Relaxed crystal structures

CsFe2P2 (I4/mmm), relaxed in r2SCAN:
{"group": "I4/mmm", "cell": {"a": 3.885, "c": 14.61}, "sites": [["Cs", "2a", 0, 0, 0], ["Fe", "4d", 0, 0.5, 0.25], ["P", "4e", 0, 0, 0.3322]]}

BaFe2AsP (I4mm), relaxed in r2SCAN:
{"group": "I4mm", "cell": {"a": 3.97, "c": 12.966}, "sites": [["Ba", "2a", 0, 0, 0], ["Fe", "4b", 0, 0.5, 0.242], ["As", "2a", 0, 0, 0.3504], ["P", "2a", 0, 0, 0.6481]]}

BaFe2GeP (I4mm), relaxed in r2SCAN:
{"group": "I4mm", "cell": {"a": 3.983, "c": 12.876}, "sites": [["Ba", "2a", 0, 0, 0], ["Fe", "4b", 0, 0.5, 0.2359], ["Ge", "2a", 0, 0, 0.3436], ["P", "2a", 0, 0, 0.6503]]}

CsFe4As3P (Amm2), relaxed in r2SCAN:
{"group": "Amm2", "cell": {"a": 5.478, "b": 5.496, "c": 15.868}, "sites": [["Cs", "2a", 0, 0, 0], ["Fe", "8f", 0.2519, 0.2483, 0.2458], ["As", "2a", 0, 0, 0.334], ["As", "2b", 0.5, 0, 0.834], ["As", "2a", 0, 0, 0.6587], ["P", "2b", 0.5, 0, 0.1691]]}

Na3Fe4As2P2 (I4/mmm), relaxed in r2SCAN:
{"group": "I4/mmm", "cell": {"a": 3.886, "c": 26.192}, "sites": [["Na", "2a", 0, 0, 0], ["Na", "4e", 0, 0, 0.2871], ["Fe", "8g", 0, 0.5, 0.1214], ["As", "4e", 0, 0, 0.4331], ["P", "4e", 0, 0, 0.1718]]}

CsBaFe4P4 (P4/mmm), relaxed in r2SCAN:
{"group": "P4/mmm", "cell": {"a": 3.883, "c": 13.697}, "sites": [["Ba", "1a", 0, 0, 0], ["Cs", "1d", 0.5, 0.5, 0.5], ["Fe", "4i", 0, 0.5, 0.2332], ["P", "2h", 0.5, 0.5, 0.1413], ["P", "2g", 0, 0, 0.3215]]}

CsFeP (P4/nmm), relaxed in r2SCAN:
{"group": "P4/nmm", "origin": 2, "cell": {"a": 3.971, "c": 12.644}, "sites": [["Fe", "2a", 0.75, 0.25, 0], ["Cs", "2c", 0.25, 0.25, 0.7389], ["P", "2c", 0.25, 0.25, 0.0963]]}

Cs2Fe2AsP (P4mm), relaxed in r2SCAN:
{"group": "P4mm", "cell": {"a": 4.042, "c": 12.764}, "sites": [["Fe", "2c", 0.5, 0, 0], ["As", "1a", 0, 0, 0.1083], ["Cs", "1b", 0.5, 0.5, 0.2698], ["P", "1b", 0.5, 0.5, 0.906], ["Cs", "1a", 0, 0, 0.744]]}

CsFeP (P4/nmm), relaxed in PBE:
{"group": "P4/nmm", "origin": 2, "cell": {"a": 3.862, "c": 12.259}, "sites": [["Fe", "2a", 0.75, 0.25, 0], ["Cs", "2c", 0.25, 0.25, 0.7333], ["P", "2c", 0.25, 0.25, 0.0879]]}
